Relaxed structures: amorphous Al70Hf30 oxide

A learned potential made each cell by melting and quenching, and DFT then relaxed it at 0 K.

A cell of the glass, with its volume free (Al26Hf11O61), relaxed in r2SCAN+rVV10:
98
Lattice="10.3399 0 0 0 10.3399 0 0 0 10.3399" pbc="T T T"
O 3.499 8.06 0.146
O 10.104 7.162 0.222
Al 2.47 4.168 0.283
O 7.244 7.098 0.303
Al 4.851 9.196 0.319
O 1.334 10.109 0.525
O 8.693 10.055 0.56
O 2.346 6.014 0.688
O 4.072 0.374 0.765
O 0.698 4.319 0.771
Al 8.643 7.245 1.285
O 6.801 1.456 1.412
Al 0.579 5.994 1.366
Al 10.167 0.167 1.494
O 9.989 1.946 1.495
O 3.374 3.451 1.589
O 5.924 8.877 1.688
Al 2.52 0.008 1.842
Hf 4.827 1.986 1.816
Al 2.937 7.326 1.788
O 9.307 5.904 2.305
Hf 7.451 10.106 2.325
O 8.912 8.529 2.505
O 4.496 6.903 2.581
O 1.301 7.153 2.596
O 3.2 8.942 2.59
O 2.922 1.386 2.816
O 0.896 10.129 2.946
O 5.592 3.449 3.105
Al 4.829 8.694 3.132
Al 2.605 3.199 3.213
Al 9.601 2.387 3.278
O 5.473 0.329 3.354
O 8.846 0.771 3.395
O 0.938 2.884 3.609
O 8.23 3.517 3.655
O 2.943 4.895 3.689
Hf 4.988 5.379 3.755
Hf 0.192 8.326 3.904
O 6.845 6.292 4.154
Hf 8.825 5.42 4.289
Al 6.677 3.097 4.526
O 7.528 9.536 4.696
Hf 1.666 1.092 4.83
O 3.25 2.517 4.813
O 0.417 5.224 4.782
O 5.248 8.56 4.858
Al 2.158 5.845 5.046
O 9.033 7.368 4.958
Al 5.901 0.015 5.057
Al 7.294 7.813 5.08
Al 8.902 0.421 5.338
O 9.888 1.967 5.261
O 1.574 7.531 5.303
O 6.921 1.578 5.355
O 4.012 6.252 5.361
O 0.195 9.766 5.407
O 5.491 4.122 5.476
O 2.784 10.116 5.74
Al 3.805 3.68 5.951
O 8.651 4.45 6.137
Hf 0.356 3.665 6.205
O 2.289 4.585 6.348
Al 4.84 7.355 6.404
Al 1.808 8.843 6.463
O 6.61 7.61 6.681
O 5.448 0.245 6.791
O 1.567 2.047 6.765
O 8.418 0.346 7.064
Al 6.893 1.268 7.262
O 3.486 8.245 7.324
O 4.173 2.975 7.532
O 6.851 2.989 7.697
Al 4.301 9.781 7.825
Al 8.277 4.074 7.905
Al 2.722 2.179 8.08
O 10.045 3.793 8.105
O 4.929 6.329 8.068
O 0.998 9.005 8.12
O 1.242 6.501 8.376
O 3.009 0.46 8.51
O 7.24 5.382 8.485
Hf 5.417 4.248 8.592
O 8.723 8.389 8.589
Hf 6.889 7.363 8.745
Al 0.016 7.65 8.871
Al 8.664 10.252 8.878
O 7.102 0.802 9.048
Hf 3.069 6.674 9.035
O 5.457 8.982 9.019
Al 1.373 0.048 9.14
O 10.181 0.933 9.09
O 3.602 4.762 9.389
O 1.96 2.718 9.559
O 8.305 3.285 9.815
Hf 10.229 2.842 10.006
Al 7.037 2.149 10.156
O 5.501 3.031 10.223

A cell of the glass, with its volume free (Al26Hf11O61), relaxed in r2SCAN+rVV10:
98
Lattice="10.3661 0 0 0 10.3661 0 0 0 10.3661" pbc="T T T"
Hf 10.307 3.15 0.145
O 9.551 9.528 0.237
Al 2.299 0.075 0.374
O 8.991 1.638 0.543
O 1.948 7.143 0.498
O 5.507 2.029 0.612
Hf 7.268 2.834 0.55
O 9.413 6.854 0.609
O 3.658 4.126 0.792
Al 5.117 5.095 0.793
Al 8.153 8.637 0.834
Al 3.865 2.381 0.931
Hf 5.208 8.494 0.907
O 8.751 4.188 1.198
O 3.324 9.389 1.339
O 6.988 7.406 1.384
O 1.071 0.405 1.577
Al 2.063 4.632 1.592
Al 0.605 7.012 1.55
Al 9.638 0.407 1.673
O 1.298 3.012 1.68
Hf 8.015 5.764 2.189
O 5.937 4.943 2.37
O 0.622 5.481 2.4
O 8.408 9.614 2.399
O 3.309 1.643 2.451
O 4.378 7.422 2.54
O 5.621 9.894 2.459
O 7.294 2.036 2.563
Al 2.955 8.466 2.823
Al 1.419 1.667 2.886
O 1.389 7.734 3.025
O 9.887 1.513 3.128
O 2.928 5.06 3.107
Al 6.99 0.341 3.262
Al 4.36 0.503 3.305
O 8.823 7.108 3.535
O 7.995 4.66 3.9
Hf 4.758 5.945 3.943
Al 1.647 6.099 3.903
O 3.191 9.745 4.03
O 5.596 1.293 4.246
Hf 6.634 3.095 4.165
Al 8.945 8.764 4.241
O 1.469 1.473 4.677
O 0.079 9.609 4.66
O 7.97 10.224 4.709
O 6.401 6.58 4.783
O 3.137 6.71 4.906
O 5.031 4.08 5.012
Al 8.094 6.121 5.044
Hf 9.637 1.138 5.069
O 0.597 5.907 5.35
O 7.735 2.367 5.649
Hf 2.02 10.055 5.737
O 8.731 7.7 5.941
O 1.543 8.172 6.316
O 10.058 2.86 6.443
O 8.731 5.042 6.364
Al 0.127 4.629 6.469
Al 0.081 7.323 6.638
Al 3.164 7.274 6.581
O 3.777 8.963 6.6
O 0.314 0.494 6.846
Al 4.816 4.292 6.753
O 4.527 6.026 7.069
O 2.67 1.16 7.162
Al 1.158 2.163 7.345
O 1.642 3.978 7.341
Hf 8.08 3.359 7.408
O 6.471 4.499 7.413
Al 8.063 8.291 7.6
O 6.256 8.114 7.68
O 0.185 5.954 7.922
Al 4.901 9.198 7.852
O 4.211 3.27 7.977
O 9.878 8.329 8.032
O 8.132 10.057 8.04
O 5.304 0.509 8.182
Al 3.906 1.633 8.332
O 2.567 6.772 8.262
Al 1.753 5.249 8.566
Hf 6.013 6.159 8.554
O 7.945 6.772 8.694
Hf 10.138 10.16 8.762
O 7.393 2.115 8.938
Al 6.871 0.434 9.009
O 0.495 1.848 9.015
O 9.162 4.173 9.042
Al 9.361 5.964 9.314
O 4.182 8.782 9.412
O 1.644 9.514 9.379
Al 2.579 7.992 9.52
O 3.142 1.434 9.98
O 6.458 4.62 10.112
O 1.265 4.717 10.157
O 4.913 6.588 10.252
O 6.797 9.557 10.322

A cell of the glass, with its volume free (Al26Hf11O61), relaxed in r2SCAN+rVV10:
98
Lattice="10.2475 0 0 0 10.2475 0 0 0 10.2475" pbc="T T T"
Hf 3.375 7.85 -0.001
Al 1.332 5.665 0.202
Hf 6.337 5.511 0.367
O 9.975 10 0.353
O 5.224 3.791 0.486
Al 9.465 3.773 0.615
O 7.386 7.16 0.652
O 7.218 9.71 0.763
Hf 3.475 2.864 0.885
O 7.755 4.028 0.906
O 2.971 6.077 0.923
Al 6.508 2.514 1.078
O 4.524 9.185 1.138
O 5.103 1.343 1.248
Al 1.352 10.192 1.236
O 2.626 1.154 1.528
O 1.73 8.468 1.601
Al 8.849 0.119 1.757
O 8.113 1.725 1.779
O 0.546 5.929 1.803
O 5.297 6.567 1.836
Hf 6.45 8.305 2.266
Al 4.101 0.247 2.433
O 9.982 3.52 2.374
Al 3.888 5.614 2.418
O 3.556 3.833 2.57
O 0.29 0.439 2.712
Al 1.36 7.247 2.742
O 6.359 3.096 2.876
Al 8.127 3.168 2.932
O 8.334 9.085 2.857
Al 9.897 5.402 3.239
O 8.195 4.989 3.369
O 2.743 6.468 3.493
O 5.436 9.459 3.51
O 2.877 9.766 3.638
O 4.313 1.416 3.822
O 10.146 7.145 3.842
O 5.083 5.361 3.941
Al 1.377 0.224 4.102
Al 0.277 2.909 4.051
O 7.195 7.254 4.165
Al 6.819 5.537 4.315
Al 8.753 8.162 4.265
Hf 4.992 3.164 4.368
O 8.823 2.583 4.526
O 0.499 4.585 4.602
O 1.462 1.879 4.824
Hf 4.346 10.01 5.203
Hf 3.661 6.086 5.292
O 0.778 9.348 5.319
O 3.415 3.98 5.406
O 6.672 4.11 5.415
O 3.384 8.101 5.549
O 8.554 9.188 5.718
Al 8.095 3.216 6.061
O 4.833 1.766 6.172
Al 0.513 5.101 6.336
Hf 2.74 2.425 6.535
O 2.079 6.051 6.457
O 5.655 9.114 6.531
Al 9.927 10.046 6.522
O 2.823 0.282 6.591
O 5.057 6.281 6.747
O 9.064 4.485 6.825
Hf 1.766 8.024 6.765
O 10.115 6.758 6.872
Al 7.329 8.936 6.903
O 9.607 1.436 6.985
O 7.204 2.255 7.262
O 1.293 3.75 7.262
O 7.235 7.393 7.722
Al 5.186 7.803 7.835
Al 5.512 2.052 7.921
O 0.581 9.317 7.857
O 4.51 3.53 7.981
Al 5.291 5.079 8.021
O 3.426 8.415 8.146
Hf 8.762 6.072 8.228
O 8.016 9.797 8.297
Al 2.937 0.126 8.412
O 2.202 1.785 8.502
Hf 8.469 1.438 8.636
O 6.967 5.01 8.692
O 4.554 0.775 8.82
Al 1.095 3.08 8.87
O 5.8 8.777 9.234
O 4.844 6.375 9.253
O 1.513 7.156 9.426
O 9.206 7.737 9.359
Al 0.445 8.667 9.519
O 6.676 1.739 9.604
Al 7.578 8.475 9.636
O 9.864 2.497 9.689
O 9.972 5.052 9.689
O 2.142 9.648 9.851
Al 5.592 0.098 10.182
O 1.928 3.9 10.22
